Relaxed structures: Fm-3m Ag(100) on Fm-3m Li2S(111)

5 cells of Ag(100) on 3 of Li2S(111), with [001] along [10-1]; the film is strained by +1.9% and −2.0% in the plane and +0.2% along its normal. The learned potential PET-MAD placed the film on the substrate, for up to three pairs of terminations. DFT then relaxed up to 6 Å on each side of the interface, with the rest of the substrate held and the rest of the film rigid, and the same atoms of each slab alone.

The interface (Ag30Li36S18), relaxed in r2SCAN+rVV10:
84
Lattice="4.0021 0 0 -2.001 10.3977 0 0 0 43.2" pbc="T T F"
Li 0.004 0.002 6.538
Li 2.005 3.468 6.538
Li 0.004 6.934 6.538
S 2.005 1.157 7.198
S 0.004 4.623 7.198
S 2.005 8.089 7.198
Li 0.004 2.313 8.043
Li 2.005 5.779 8.043
Li 0.004 9.245 8.043
Li 2.002 1.155 9.655
Li 0.001 4.621 9.655
Li 2.002 8.086 9.655
S 0.001 2.311 10.482
S 2.002 5.777 10.482
S 0.001 9.242 10.482
Li 0 0 11.283
Li 2.001 3.466 11.283
Li 0 6.932 11.283
Li 0 2.311 12.916
Li 2.001 5.777 12.916
Li 0 9.242 12.916
S 0 0 13.733
S 2.001 3.466 13.733
S 0 6.932 13.733
Li 2.001 1.155 14.55
Li 0 4.621 14.55
Li 2.001 8.087 14.55
Li 0 0 16.184
Li 2.001 3.466 16.184
Li 0 6.932 16.184
S 2.001 1.155 17.001
S 0 4.621 17.001
S 2.001 8.087 17.001
Li 0 2.311 17.818
Li 2.001 5.777 17.818
Li 0 9.242 17.818
Li 2.001 1.155 19.452
Li 0 4.621 19.452
Li 2.001 8.087 19.452
S 0 2.311 20.269
S 2.001 5.773 20.27
S 0 9.247 20.266
Li -0.001 0.006 21.065
Li 2 3.463 21.084
Li 0 6.931 21.08
Li -0.002 2.295 22.714
Li 2 5.802 22.724
Li -0.001 9.231 22.7
S 4 0.008 23.544
S 0 6.949 23.529
S 1.999 3.434 23.557
Li 0 4.616 24.192
Li 1.998 1.101 24.291
Li 2.001 8.127 24.291
Ag -0.012 0.599 26.371
Ag 1.991 2.824 26.429
Ag -0.014 8.882 26.525
Ag 1.986 6.821 26.674
Ag -0.013 4.835 26.773
Ag 1.99 0.65 28.424
Ag -0.013 2.646 28.503
Ag 1.988 8.989 28.533
Ag 1.988 4.761 28.674
Ag -0.014 6.915 28.662
Ag -0.012 0.633 30.55
Ag 1.987 2.663 30.575
Ag -0.014 4.759 30.619
Ag 1.989 6.898 30.624
Ag -0.011 9.008 30.578
Ag 1.988 0.633 32.642
Ag -0.013 2.712 32.642
Ag 1.988 4.792 32.642
Ag -0.013 6.872 32.642
Ag 1.988 8.951 32.642
Ag -0.016 0.63 34.695
Ag 1.985 2.71 34.695
Ag -0.016 4.789 34.695
Ag 1.985 6.869 34.695
Ag -0.016 8.948 34.695
Ag 1.984 0.632 36.706
Ag -0.017 2.711 36.706
Ag 1.984 4.791 36.706
Ag -0.017 6.87 36.706
Ag 1.984 8.95 36.706

The strained slab of Fm-3m Ag(100) alone (Ag30), relaxed in r2SCAN+rVV10:
30
Lattice="4.0021 0 0 -2.001 10.3977 0 0 0 24" pbc="T T F"
Ag -0.011 0.634 6.932
Ag 1.99 2.714 6.932
Ag -0.011 4.793 6.932
Ag 1.99 6.873 6.932
Ag -0.011 8.952 6.932
Ag 1.99 0.634 8.941
Ag -0.011 2.713 8.941
Ag 1.99 4.793 8.941
Ag -0.011 6.872 8.941
Ag 1.99 8.952 8.941
Ag -0.01 0.634 10.964
Ag 1.991 2.713 10.964
Ag -0.01 4.793 10.964
Ag 1.991 6.872 10.964
Ag -0.01 8.952 10.964
Ag 1.991 0.634 13.021
Ag -0.01 2.713 13.021
Ag 1.991 4.793 13.021
Ag -0.01 6.872 13.021
Ag 1.991 8.952 13.021
Ag -0.013 0.631 15.073
Ag 1.988 2.71 15.073
Ag -0.013 4.79 15.073
Ag 1.988 6.869 15.073
Ag -0.013 8.949 15.073
Ag 1.987 0.632 17.084
Ag -0.014 2.712 17.084
Ag 1.987 4.792 17.084
Ag -0.014 6.871 17.084
Ag 1.987 8.951 17.084
